Relaxed structures: FeSb4

In FeSb4, one Fe atom in 6 was replaced by Co, Ru or Pt. All runs used one cell of 30 atoms, in which the atoms and the lattice relaxed.

FeSb4 (C2), relaxed in r2SCAN:
{"group": "C2", "cell": {"a": 6.028, "b": 12.193, "c": 6.573, "beta": 90.02}, "sites": [["Fe", "2a", 0, 0.8147, 0], ["Fe", "2b", 0, 0.1854, 0.5], ["Sb", "4c", 0.1849, 0.1957, 0.8597], ["Sb", "4c", 0.1849, 0.8043, 0.6404], ["Sb", "4c", 0.2313, 0.5286, 0.5404], ["Sb", "4c", 0.2314, 0.4715, 0.9596]]}

FeSb4 (C2), relaxed in PBEsol:
{"group": "C2", "cell": {"a": 6.0, "b": 12.076, "c": 6.492, "beta": 90.03}, "sites": [["Fe", "2a", 0, 0.8125, 0], ["Fe", "2b", 0, 0.1876, 0.5], ["Sb", "4c", 0.1834, 0.1996, 0.8549], ["Sb", "4c", 0.1834, 0.8003, 0.6452], ["Sb", "4c", 0.2341, 0.5282, 0.537], ["Sb", "4c", 0.2342, 0.4718, 0.963]]}

FeSb4 (C2), relaxed in r2SCAN+rVV10:
{"group": "C2", "cell": {"a": 6.006, "b": 12.129, "c": 6.543, "beta": 90.02}, "sites": [["Fe", "2a", 0, 0.8144, 0], ["Fe", "2b", 0, 0.1856, 0.5], ["Sb", "4c", 0.185, 0.1958, 0.8592], ["Sb", "4c", 0.185, 0.8042, 0.6408], ["Sb", "4c", 0.2314, 0.5286, 0.5401], ["Sb", "4c", 0.2314, 0.4714, 0.9599]]}

FeSb4 (C2), relaxed in HSE06:
{"group": "C2", "cell": {"a": 6.002, "b": 12.126, "c": 6.567, "beta": 90.01}, "sites": [["Fe", "2a", 0, 0.8165, 0], ["Fe", "2b", 0, 0.1835, 0.5], ["Sb", "4c", 0.1857, 0.8079, 0.6362], ["Sb", "4c", 0.1857, 0.1922, 0.8639], ["Sb", "4c", 0.2291, 0.5274, 0.5418], ["Sb", "4c", 0.2293, 0.4725, 0.9582]]}

FeSb4 (C2), relaxed in B3LYP+SOC:
{"group": "C2", "cell": {"a": 6.129, "b": 12.446, "c": 6.748, "beta": 90.02}, "sites": [["Fe", "2a", 0, 0.8187, 0], ["Fe", "2b", 0, 0.1814, 0.5], ["Sb", "4c", 0.1857, 0.1904, 0.8685], ["Sb", "4c", 0.1857, 0.8096, 0.6315], ["Sb", "4c", 0.2271, 0.5261, 0.5434], ["Sb", "4c", 0.2271, 0.4738, 0.9559]]}

Co substituting for Fe in FeSb4 (C2), 1 in 6, relaxed in r2SCAN:
{"group": "C2", "cell": {"a": 14.464, "b": 12.219, "c": 8.922, "beta": 112.77}, "sites": [["Co", "2b", 0, 0.8965, 0.5], ["Fe", "2a", 0, 0.7688, 0], ["Fe", "4c", 0.1665, 0.2688, 0.3328], ["Fe", "4c", 0.167, 0.398, 0.833], ["Sb", "4c", 0.0148, 0.3878, 0.1701], ["Sb", "4c", 0.0585, 0.7771, 0.7578], ["Sb", "4c", 0.0636, 0.1118, 0.1687], ["Sb", "4c", 0.077, 0.0541, 0.6913], ["Sb", "4c", 0.0908, 0.554, 0.6406], ["Sb", "4c", 0.103, 0.6119, 0.165], ["Sb", "4c", 0.1086, 0.28, 0.576], ["Sb", "4c", 0.1511, 0.8879, 0.1623], ["Sb", "4c", 0.1831, 0.8889, 0.5037], ["Sb", "4c", 0.2245, 0.2792, 0.0897], ["Sb", "4c", 0.2302, 0.6134, 0.5009], ["Sb", "4c", 0.2424, 0.5544, 0.0248]]}

Co substituting for Fe in FeSb4 (C2), 1 in 6, relaxed in PBEsol:
{"group": "C2", "cell": {"a": 14.297, "b": 12.107, "c": 8.843, "beta": 112.32}, "sites": [["Co", "2b", 0, 0.8948, 0.5], ["Fe", "2a", 0, 0.7704, 0], ["Fe", "4c", 0.1665, 0.2707, 0.3331], ["Fe", "4c", 0.167, 0.3962, 0.8331], ["Sb", "4c", 0.013, 0.384, 0.1709], ["Sb", "4c", 0.0575, 0.7805, 0.7596], ["Sb", "4c", 0.0656, 0.1116, 0.1693], ["Sb", "4c", 0.0774, 0.0544, 0.6888], ["Sb", "4c", 0.0904, 0.5544, 0.6435], ["Sb", "4c", 0.101, 0.6114, 0.1644], ["Sb", "4c", 0.1098, 0.2831, 0.5743], ["Sb", "4c", 0.1529, 0.8842, 0.1612], ["Sb", "4c", 0.1813, 0.8857, 0.5042], ["Sb", "4c", 0.2233, 0.2831, 0.0921], ["Sb", "4c", 0.2321, 0.6131, 0.5015], ["Sb", "4c", 0.2427, 0.555, 0.0219]]}

Co substituting for Fe in FeSb4 (C2), 1 in 6, relaxed in r2SCAN+rVV10:
{"group": "C2", "cell": {"a": 14.396, "b": 12.157, "c": 8.885, "beta": 112.71}, "sites": [["Co", "2b", 0, 0.8962, 0.5], ["Fe", "2a", 0, 0.7691, 0], ["Fe", "4c", 0.1665, 0.2691, 0.3328], ["Fe", "4c", 0.167, 0.3978, 0.8329], ["Sb", "4c", 0.0147, 0.3876, 0.1704], ["Sb", "4c", 0.0583, 0.7774, 0.7578], ["Sb", "4c", 0.0638, 0.1118, 0.1686], ["Sb", "4c", 0.0772, 0.0541, 0.6912], ["Sb", "4c", 0.0907, 0.554, 0.6408], ["Sb", "4c", 0.1029, 0.6119, 0.1651], ["Sb", "4c", 0.1088, 0.2801, 0.5759], ["Sb", "4c", 0.1512, 0.8877, 0.1621], ["Sb", "4c", 0.1829, 0.8887, 0.504], ["Sb", "4c", 0.2243, 0.2793, 0.0897], ["Sb", "4c", 0.2303, 0.6134, 0.5008], ["Sb", "4c", 0.2426, 0.5544, 0.0247]]}

Co substituting for Fe in FeSb4 (C2), 1 in 6, relaxed in HSE06:
{"group": "C2", "cell": {"a": 14.432, "b": 12.126, "c": 8.902, "beta": 113.12}, "sites": [["Co", "2b", 0, 0.8983, 0.5], ["Fe", "2a", 0, 0.7685, 0], ["Fe", "4c", 0.1661, 0.2665, 0.3315], ["Fe", "4c", 0.1666, 0.3996, 0.8326], ["Sb", "4c", 0.0162, 0.3911, 0.169], ["Sb", "4c", 0.0589, 0.7754, 0.7568], ["Sb", "4c", 0.062, 0.1104, 0.1673], ["Sb", "4c", 0.0776, 0.0549, 0.6932], ["Sb", "4c", 0.0906, 0.5556, 0.6377], ["Sb", "4c", 0.1041, 0.6116, 0.167], ["Sb", "4c", 0.1072, 0.2781, 0.5756], ["Sb", "4c", 0.15, 0.8915, 0.1634], ["Sb", "4c", 0.1828, 0.8895, 0.5027], ["Sb", "4c", 0.2249, 0.2754, 0.0873], ["Sb", "4c", 0.229, 0.6119, 0.4997], ["Sb", "4c", 0.2422, 0.555, 0.0278]]}

Ru substituting for Fe in FeSb4 (C2), 1 in 6, relaxed in r2SCAN:
{"group": "C2", "cell": {"a": 14.511, "b": 12.23, "c": 8.947, "beta": 112.81}, "sites": [["Fe", "2a", 0, 0.7671, 0], ["Fe", "4c", 0.1659, 0.2684, 0.3331], ["Fe", "4c", 0.1664, 0.3979, 0.8334], ["Ru", "2b", 0, 0.8984, 0.5], ["Sb", "4c", 0.0148, 0.3876, 0.1697], ["Sb", "4c", 0.0604, 0.7753, 0.7619], ["Sb", "4c", 0.064, 0.1119, 0.1667], ["Sb", "4c", 0.0775, 0.0595, 0.6979], ["Sb", "4c", 0.0904, 0.5542, 0.6406], ["Sb", "4c", 0.1033, 0.6114, 0.1659], ["Sb", "4c", 0.108, 0.2791, 0.5765], ["Sb", "4c", 0.1519, 0.8868, 0.1631], ["Sb", "4c", 0.1851, 0.8888, 0.5034], ["Sb", "4c", 0.2243, 0.2788, 0.0897], ["Sb", "4c", 0.2299, 0.6125, 0.5014], ["Sb", "4c", 0.2422, 0.5549, 0.0246]]}

Ru substituting for Fe in FeSb4 (C2), 1 in 6, relaxed in PBEsol:
{"group": "C2", "cell": {"a": 14.357, "b": 12.113, "c": 8.87, "beta": 112.41}, "sites": [["Fe", "2a", 0, 0.7688, 0], ["Fe", "4c", 0.1656, 0.2704, 0.3331], ["Fe", "4c", 0.1665, 0.3956, 0.8336], ["Ru", "2b", 0, 0.8966, 0.5], ["Sb", "4c", 0.0125, 0.3834, 0.1703], ["Sb", "4c", 0.0596, 0.7785, 0.7649], ["Sb", "4c", 0.066, 0.1114, 0.1674], ["Sb", "4c", 0.078, 0.0602, 0.6958], ["Sb", "4c", 0.0901, 0.5542, 0.6437], ["Sb", "4c", 0.1014, 0.6107, 0.165], ["Sb", "4c", 0.1091, 0.2827, 0.5741], ["Sb", "4c", 0.154, 0.8823, 0.1625], ["Sb", "4c", 0.1844, 0.8864, 0.5043], ["Sb", "4c", 0.223, 0.2833, 0.0928], ["Sb", "4c", 0.2316, 0.6128, 0.5022], ["Sb", "4c", 0.2425, 0.5555, 0.021]]}

Ru substituting for Fe in FeSb4 (C2), 1 in 6, relaxed in r2SCAN+rVV10:
{"group": "C2", "cell": {"a": 14.446, "b": 12.167, "c": 8.91, "beta": 112.74}, "sites": [["Fe", "2a", 0, 0.7674, 0], ["Fe", "4c", 0.1659, 0.2686, 0.333], ["Fe", "4c", 0.1664, 0.3976, 0.8334], ["Ru", "2b", 0, 0.898, 0.5], ["Sb", "4c", 0.0146, 0.3875, 0.17], ["Sb", "4c", 0.0603, 0.7754, 0.7622], ["Sb", "4c", 0.0641, 0.1119, 0.1666], ["Sb", "4c", 0.0777, 0.0595, 0.6979], ["Sb", "4c", 0.0903, 0.5542, 0.6408], ["Sb", "4c", 0.1032, 0.6114, 0.166], ["Sb", "4c", 0.1082, 0.2793, 0.5763], ["Sb", "4c", 0.152, 0.8866, 0.1629], ["Sb", "4c", 0.1852, 0.8888, 0.5037], ["Sb", "4c", 0.224, 0.279, 0.0898], ["Sb", "4c", 0.23, 0.6126, 0.5013], ["Sb", "4c", 0.2423, 0.5549, 0.0244]]}

Ru substituting for Fe in FeSb4 (C2), 1 in 6, relaxed in HSE06:
{"group": "C2", "cell": {"a": 14.471, "b": 12.166, "c": 8.92, "beta": 112.96}, "sites": [["Fe", "2a", 0, 0.7661, 0], ["Fe", "4c", 0.1663, 0.2664, 0.3325], ["Fe", "4c", 0.1663, 0.3998, 0.8329], ["Ru", "2b", 0, 0.8999, 0.5], ["Sb", "4c", 0.0167, 0.3914, 0.169], ["Sb", "4c", 0.061, 0.7734, 0.7592], ["Sb", "4c", 0.0628, 0.1107, 0.1659], ["Sb", "4c", 0.0777, 0.0598, 0.6983], ["Sb", "4c", 0.0901, 0.5555, 0.6384], ["Sb", "4c", 0.1044, 0.6108, 0.1669], ["Sb", "4c", 0.1069, 0.2762, 0.5776], ["Sb", "4c", 0.15, 0.891, 0.1638], ["Sb", "4c", 0.185, 0.8906, 0.5023], ["Sb", "4c", 0.2252, 0.2747, 0.087], ["Sb", "4c", 0.2288, 0.6108, 0.5002], ["Sb", "4c", 0.2423, 0.556, 0.0266]]}

Ru substituting for Fe in FeSb4 (C2), 1 in 6, relaxed in B3LYP+SOC:
{"group": "C2", "cell": {"a": 14.838, "b": 12.481, "c": 9.139, "beta": 113.27}, "sites": [["Fe", "2a", 0, 0.7645, 0], ["Fe", "4c", 0.1663, 0.4019, 0.8327], ["Fe", "4c", 0.1666, 0.2645, 0.3325], ["Ru", "2b", 0, 0.9017, 0.5], ["Sb", "4c", 0.0182, 0.3933, 0.1674], ["Sb", "4c", 0.0614, 0.1097, 0.1652], ["Sb", "4c", 0.0622, 0.7725, 0.7565], ["Sb", "4c", 0.0773, 0.0602, 0.6994], ["Sb", "4c", 0.0903, 0.5569, 0.6362], ["Sb", "4c", 0.1054, 0.2746, 0.5792], ["Sb", "4c", 0.1057, 0.6097, 0.1677], ["Sb", "4c", 0.1485, 0.893, 0.1654], ["Sb", "4c", 0.1849, 0.8912, 0.5003], ["Sb", "4c", 0.2268, 0.273, 0.0855], ["Sb", "4c", 0.2281, 0.609, 0.4994], ["Sb", "4c", 0.2424, 0.5573, 0.0289]]}

Pt substituting for Fe in FeSb4 (C2), 1 in 6, relaxed in r2SCAN:
{"group": "C2", "cell": {"a": 14.544, "b": 12.327, "c": 8.964, "beta": 112.66}, "sites": [["Fe", "2a", 0, 0.7664, 0], ["Fe", "4c", 0.1651, 0.269, 0.3321], ["Fe", "4c", 0.1668, 0.3982, 0.8331], ["Pt", "2b", 0, 0.8922, 0.5], ["Sb", "4c", 0.0146, 0.3877, 0.1698], ["Sb", "4c", 0.0624, 0.7691, 0.7674], ["Sb", "4c", 0.0638, 0.1117, 0.1685], ["Sb", "4c", 0.0803, 0.0606, 0.6973], ["Sb", "4c", 0.0911, 0.5526, 0.6401], ["Sb", "4c", 0.1036, 0.6107, 0.1647], ["Sb", "4c", 0.1084, 0.2818, 0.5752], ["Sb", "4c", 0.1507, 0.8866, 0.1613], ["Sb", "4c", 0.19, 0.8911, 0.5039], ["Sb", "4c", 0.2227, 0.2807, 0.0894], ["Sb", "4c", 0.2298, 0.6161, 0.5015], ["Sb", "4c", 0.2415, 0.5547, 0.0213]]}

Pt substituting for Fe in FeSb4 (C2), 1 in 6, relaxed in PBEsol:
{"group": "C2", "cell": {"a": 14.386, "b": 12.214, "c": 8.887, "beta": 112.26}, "sites": [["Fe", "2a", 0, 0.7675, 0], ["Fe", "4c", 0.1647, 0.271, 0.332], ["Fe", "4c", 0.1671, 0.3961, 0.8334], ["Pt", "2b", 0, 0.8909, 0.5], ["Sb", "4c", 0.0125, 0.3842, 0.1705], ["Sb", "4c", 0.0622, 0.7709, 0.7697], ["Sb", "4c", 0.0656, 0.1114, 0.1691], ["Sb", "4c", 0.0809, 0.0609, 0.6956], ["Sb", "4c", 0.091, 0.5521, 0.6423], ["Sb", "4c", 0.102, 0.61, 0.1635], ["Sb", "4c", 0.1093, 0.2844, 0.5737], ["Sb", "4c", 0.1523, 0.8827, 0.1599], ["Sb", "4c", 0.1895, 0.8899, 0.5044], ["Sb", "4c", 0.2211, 0.2849, 0.092], ["Sb", "4c", 0.2315, 0.617, 0.5016], ["Sb", "4c", 0.242, 0.5554, 0.0175]]}

Pt substituting for Fe in FeSb4 (C2), 1 in 6, relaxed in r2SCAN+rVV10:
{"group": "C2", "cell": {"a": 14.475, "b": 12.265, "c": 8.927, "beta": 112.6}, "sites": [["Fe", "2a", 0, 0.7666, 0], ["Fe", "4c", 0.165, 0.2693, 0.3319], ["Fe", "4c", 0.1668, 0.398, 0.8331], ["Pt", "2b", 0, 0.8916, 0.5], ["Sb", "4c", 0.0144, 0.3877, 0.17], ["Sb", "4c", 0.0623, 0.7691, 0.7676], ["Sb", "4c", 0.0638, 0.1116, 0.1685], ["Sb", "4c", 0.0805, 0.0605, 0.697], ["Sb", "4c", 0.091, 0.5526, 0.6401], ["Sb", "4c", 0.1036, 0.6107, 0.1648], ["Sb", "4c", 0.1086, 0.2819, 0.5751], ["Sb", "4c", 0.1508, 0.8865, 0.1611], ["Sb", "4c", 0.19, 0.8911, 0.5043], ["Sb", "4c", 0.2224, 0.2808, 0.0894], ["Sb", "4c", 0.2299, 0.6163, 0.5013], ["Sb", "4c", 0.2417, 0.5547, 0.0211]]}
